Relaxed surfaces of K2TaWO6 (Fm-3m)

Miller indices refer to the conventional cell with roughly a = 7.9 Å. A slab's termination, or an adsorbate's site, needn't be the most stable one. Unless it was free, the lattice is the bulk crystal's, which may come from another functional.

A (100) slab (6 K, 18 O, 3 Ta and 3 W atoms), relaxed in r2SCAN with the first 10 atoms held:
30
Lattice="5.5949 0 0 0 5.5949 0 0 0 25.4767" pbc="T T F"
O 0 0 11.736
K 2.797 0 11.762
K 0 2.797 11.762
O 2.797 2.797 11.789
Ta 0 0 13.741
O 1.417 1.417 13.741
O 4.178 1.417 13.741
W 2.797 2.797 13.741
O 1.417 4.178 13.741
O 4.178 4.178 13.741
K 2.797 0 7.66
K 0 2.797 7.66
O 2.797 2.797 7.826
O 0 0 7.889
W 0 0 9.7
Ta 2.797 2.797 9.67
O 1.374 1.374 9.78
O 4.221 1.374 9.78
O 1.374 4.221 9.78
O 4.221 4.221 9.78
K 2.797 0 15.743
K 0 2.797 15.743
O 0 0 15.792
O 2.797 2.797 15.764
W 0 0 17.643
Ta 2.797 2.797 17.641
O 1.382 1.382 17.794
O 4.213 1.382 17.794
O 1.382 4.213 17.794
O 4.213 4.213 17.794

A (211) slab (14 K, 42 O, 7 Ta and 7 W atoms), relaxed in r2SCAN with the first 26 atoms held:
70
Lattice="5.5949 0 0 0 13.7046 0 0 0 26.8872" pbc="T T F"
Ta 0 2.284 11.828
K 0 5.71 11.828
O 2.797 5.695 11.85
W 0 9.136 11.828
K 0 12.563 11.828
O 2.797 12.578 11.807
O 1.417 3.441 12.647
O 4.178 3.441 12.647
O 1.38 10.263 12.625
O 4.215 10.263 12.625
K 2.797 1.142 13.444
W 2.797 4.568 13.444
O 0 8.01 13.422
K 2.797 7.994 13.444
Ta 2.797 11.42 13.444
O 0 1.127 13.465
O 1.417 5.695 14.24
O 4.178 5.695 14.24
O 1.38 12.578 14.262
O 4.215 12.578 14.262
O 2.797 3.441 15.037
W 0 0 15.059
K 0 3.426 15.059
Ta 0 6.852 15.059
K 0 10.278 15.059
O 2.797 10.263 15.08
O 0.002 3.945 7.213
O 5.594 10.831 7.195
K 5.594 8.254 7.878
K 0.003 1.271 8.053
O 2.797 8.104 8.639
O 2.798 1.222 8.708
W 0 4.697 8.782
Ta 0.001 11.561 8.815
O 1.432 5.718 9.186
O 4.163 5.719 9.185
O 1.45 12.645 9.267
O 4.147 12.645 9.269
W 2.798 0.16 10.148
O 5.594 3.393 10.063
Ta 2.797 7.061 10.121
O 0.001 10.203 10.107
K 2.798 3.452 10.244
K 2.798 10.323 10.198
O 1.407 1.152 11.005
O 4.187 1.152 11.007
O 1.374 8.006 11.012
O 4.221 8.007 11.011
O 1.374 1.13 15.876
O 4.221 1.13 15.875
O 1.408 7.985 15.881
O 4.188 7.985 15.882
K 2.797 5.685 16.643
W 2.797 8.977 16.739
K 2.797 12.518 16.689
Ta 2.798 2.075 16.766
O 0.001 5.744 16.824
O 5.594 12.638 16.78
O 1.448 10.196 17.618
O 4.145 10.196 17.62
O 1.432 3.417 17.702
O 4.163 3.418 17.701
W 0 4.44 18.105
Ta 5.594 11.28 18.072
O 2.798 1.032 18.248
O 2.796 7.914 18.179
K 5.592 7.865 18.834
K 0.001 0.882 19.009
O 5.593 5.191 19.674
O 0.001 12.01 19.692

A (110) slab (8 K, 24 O, 4 Ta and 4 W atoms), relaxed in r2SCAN with the first 16 atoms held:
40
Lattice="5.5949 0 0 0 7.9124 0 0 0 26.7869" pbc="T T F"
Ta 2.797 0 11.995
K 0 1.978 11.995
O 2.797 2.004 11.995
W 2.797 3.956 11.995
K 0 5.934 11.995
O 2.797 5.908 11.995
O 1.38 0 13.412
O 4.215 0 13.412
O 1.417 3.956 13.375
O 4.178 3.956 13.375
W 0 0 14.792
O 0 1.952 14.792
K 2.797 1.978 14.792
Ta 0 3.956 14.792
K 2.797 5.934 14.792
O 0 5.961 14.792
O 0.744 0 7.729
O 1.079 3.956 7.81
K 2.662 1.97 8.633
K 2.662 5.942 8.633
W 0.005 0 9.319
O 5.445 1.958 9.311
Ta 0.078 3.956 9.307
O 5.445 5.955 9.311
O 3.954 0 10.333
O 3.983 3.956 10.483
O 1.307 0 10.599
O 1.325 3.956 10.677
O 4.122 0 16.11
O 4.104 3.956 16.188
O 1.185 0 16.304
O 1.156 3.956 16.454
Ta 2.875 0 17.479
O 2.648 1.999 17.476
W 2.803 3.956 17.468
O 2.648 5.914 17.476
K 5.46 1.986 18.154
K 5.46 5.927 18.154
O 3.876 0 18.977
O 3.542 3.956 19.058

A (210) slab (12 K, 36 O, 6 Ta and 6 W atoms), relaxed in r2SCAN with the first 24 atoms held:
60
Lattice="7.9124 0 0 -3.9562 8.8463 0 0 0 26.199" pbc="T T F"
O 0 1.746 11.319
O 3.956 1.793 11.342
K -1.978 6.192 11.33
K 1.978 6.192 11.33
Ta 0 3.539 12.215
O 2.004 3.539 12.215
W 3.956 3.539 12.215
O 5.908 3.539 12.215
O 0 7.95 12.238
O 3.956 7.973 12.191
K 1.978 0.885 13.1
K 5.934 0.885 13.1
O 0 5.331 13.111
O 3.956 5.284 13.088
O 0 2.642 14.008
O 3.956 2.666 13.961
O -1.952 7.077 13.984
W 0 7.077 13.984
O 1.952 7.077 13.984
Ta 3.956 7.077 13.984
O 0 0.023 14.881
K -1.978 4.423 14.869
K 1.978 4.423 14.869
O 0 8.823 14.857
O 3.869 4.565 7.249
K 2.026 8.285 7.544
K 2.01 2.644 8.013
O -0.027 1.005 8.747
O 4.019 1.172 8.696
O -1.893 5.402 8.829
Ta 4.03 5.399 8.807
O 1.877 5.489 8.809
O -0.042 7.406 8.914
W 0.027 5.588 8.979
K 5.976 2.721 9.298
O 3.93 7.25 9.325
Ta 3.931 0.215 10.213
W 0.021 0.149 10.3
O 0.006 4.291 10.347
O 1.94 0.02 10.406
O 5.952 0.013 10.377
O 3.952 4.345 10.407
O 5.973 1.75 15.793
O 1.96 1.757 15.822
O 0.005 6.27 15.792
W -0.021 1.621 15.899
O 3.95 6.325 15.852
Ta 3.981 1.555 15.986
O 0.026 3.365 16.874
K -2.019 7.894 16.901
W 3.929 5.027 17.22
O 3.998 3.21 17.285
O 2.079 5.127 17.39
O -2.064 5.213 17.37
Ta -0.074 5.216 17.392
O 3.894 0.597 17.503
O 0.027 0.765 17.452
K 1.946 7.972 18.186
K 1.93 2.331 18.655
O 0.087 6.05 18.95
